Relaxed crystal structures

Cu2CdI4 (I-42m), relaxed in r2SCAN+rVV10:
{"group": "I-42m", "cell": {"a": 6.054, "c": 12.235}, "sites": [["Cu", "4d", 0, 0.5, 0.25], ["Cd", "2a", 0, 0, 0], ["I", "8i", 0.2299, 0.2299, 0.3705]]}

Ag2HgI4 (I-4), relaxed in r2SCAN+rVV10:
{"group": "I-4", "cell": {"a": 6.344, "c": 12.635}, "sites": [["Hg", "2a", 0, 0, 0], ["Ag", "2b", 0, 0, 0.5], ["Ag", "2c", 0, 0.5, 0.25], ["I", "8g", 0.2703, 0.23, 0.135]]}

Cs2PbI4 (I4/mmm), relaxed in r2SCAN+rVV10:
{"group": "I4/mmm", "cell": {"a": 6.216, "c": 19.127}, "sites": [["Cs", "4e", 0, 0, 0.3632], ["Pb", "2a", 0, 0, 0], ["I", "4c", 0, 0.5, 0], ["I", "4e", 0, 0, 0.1671]]}

Cs2SnI4 (I4/mmm), relaxed in r2SCAN+rVV10:
{"group": "I4/mmm", "cell": {"a": 6.101, "c": 19.108}, "sites": [["Cs", "4e", 0, 0, 0.3621], ["Sn", "2a", 0, 0, 0], ["I", "4c", 0, 0.5, 0], ["I", "4e", 0, 0, 0.165]]}

Cs2GeI4 (Fmm2), relaxed in r2SCAN+rVV10:
{"group": "Fmm2", "cell": {"a": 8.249, "b": 18.965, "c": 8.283}, "sites": [["Cs", "8c", 0, 0.1406, 0], ["Ge", "4a", 0, 0, 0.4859], ["I", "8c", 0, 0.1596, 0.4968], ["I", "8d", 0.2495, 0, 0.2532]]}

Cs2PdI4 (P4/mmm), relaxed in r2SCAN+rVV10:
{"group": "P4/mmm", "cell": {"a": 8.218, "c": 5.074}, "sites": [["Cs", "2e", 0, 0.5, 0.5], ["Pd", "1a", 0, 0, 0], ["I", "4j", 0.2276, 0.2276, 0]]}

La2TeI4 (C2/m), relaxed in r2SCAN+rVV10:
{"group": "C2/m", "cell": {"a": 13.935, "b": 4.394, "c": 9.266, "beta": 112.42}, "sites": [["La", "4i", 0.6664, 0, 0.2044], ["Te", "2a", 0, 0, 0], ["I", "4i", 0.333, 0, 0.1852], ["I", "4i", 0.1261, 0, 0.441]]}

La2SeI4 (C2/m), relaxed in r2SCAN+rVV10:
{"group": "C2/m", "cell": {"a": 13.503, "b": 4.293, "c": 9.229, "beta": 113.55}, "sites": [["La", "4i", 0.6578, 0, 0.194], ["Se", "2a", 0, 0, 0], ["I", "4i", 0.3376, 0, 0.1875], ["I", "4i", 0.1221, 0, 0.4355]]}

Y2TeI4 (C2/m), relaxed in r2SCAN:
{"group": "C2/m", "cell": {"a": 14.515, "b": 4.076, "c": 10.403, "beta": 119.81}, "sites": [["Y", "4i", 0.6599, 0, 0.2285], ["Te", "2a", 0, 0, 0], ["I", "4i", 0.3114, 0, 0.2133], ["I", "4i", 0.119, 0, 0.422]]}

Ac2TeI4 (C2/m), relaxed in r2SCAN:
{"group": "C2/m", "cell": {"a": 14.457, "b": 4.596, "c": 9.458, "beta": 111.82}, "sites": [["Ac", "4i", 0.6651, 0, 0.2023], ["Te", "2a", 0, 0, 0], ["I", "4i", 0.3302, 0, 0.1821], ["I", "4i", 0.1291, 0, 0.4438]]}

Na2PbI4 (I4/mmm), relaxed in r2SCAN:
{"group": "I4/mmm", "cell": {"a": 6.461, "c": 13.047}, "sites": [["Na", "4d", 0, 0.5, 0.25], ["Pb", "2a", 0, 0, 0], ["I", "4c", 0, 0.5, 0], ["I", "4e", 0, 0, 0.2473]]}

Na2PbI4 (I4/mmm), relaxed in r2SCAN+rVV10:
{"group": "I4/mmm", "cell": {"a": 6.404, "c": 12.805}, "sites": [["Na", "4d", 0, 0.5, 0.25], ["Pb", "2a", 0, 0, 0], ["I", "4c", 0, 0.5, 0], ["I", "4e", 0, 0, 0.2513]]}

K2PbI4 (I4/mmm), relaxed in r2SCAN:
{"group": "I4/mmm", "cell": {"a": 6.764, "c": 14.251}, "sites": [["K", "4d", 0, 0.5, 0.25], ["Pb", "2a", 0, 0, 0], ["I", "4c", 0, 0.5, 0], ["I", "4e", 0, 0, 0.2253]]}

La2PoI4 (C2/m), relaxed in r2SCAN:
{"group": "C2/m", "cell": {"a": 14.408, "b": 4.452, "c": 9.343, "beta": 111.75}, "sites": [["La", "4i", 0.6678, 0, 0.206], ["Po", "2a", 0, 0, 0], ["I", "4i", 0.327, 0, 0.1831], ["I", "4i", 0.1302, 0, 0.442]]}

Na2PbI4 (Cmmm), relaxed in r2SCAN+rVV10:
{"group": "Cmmm", "cell": {"a": 8.982, "b": 12.825, "c": 4.543}, "sites": [["Na", "4f", 0.25, 0.25, 0.5], ["Pb", "2a", 0, 0, 0], ["I", "4h", 0.2565, 0, 0.5], ["I", "4i", 0, 0.2519, 0]]}

Na2PbI4 (C2/m), relaxed in r2SCAN+rVV10:
{"group": "C2/m", "cell": {"a": 15.029, "b": 4.587, "c": 7.778, "beta": 99.77}, "sites": [["Na", "4i", 0.2576, 0, 0.7332], ["Pb", "2a", 0, 0, 0], ["I", "4i", 0.1235, 0, 0.3755], ["I", "4i", 0.6286, 0, 0.8757]]}
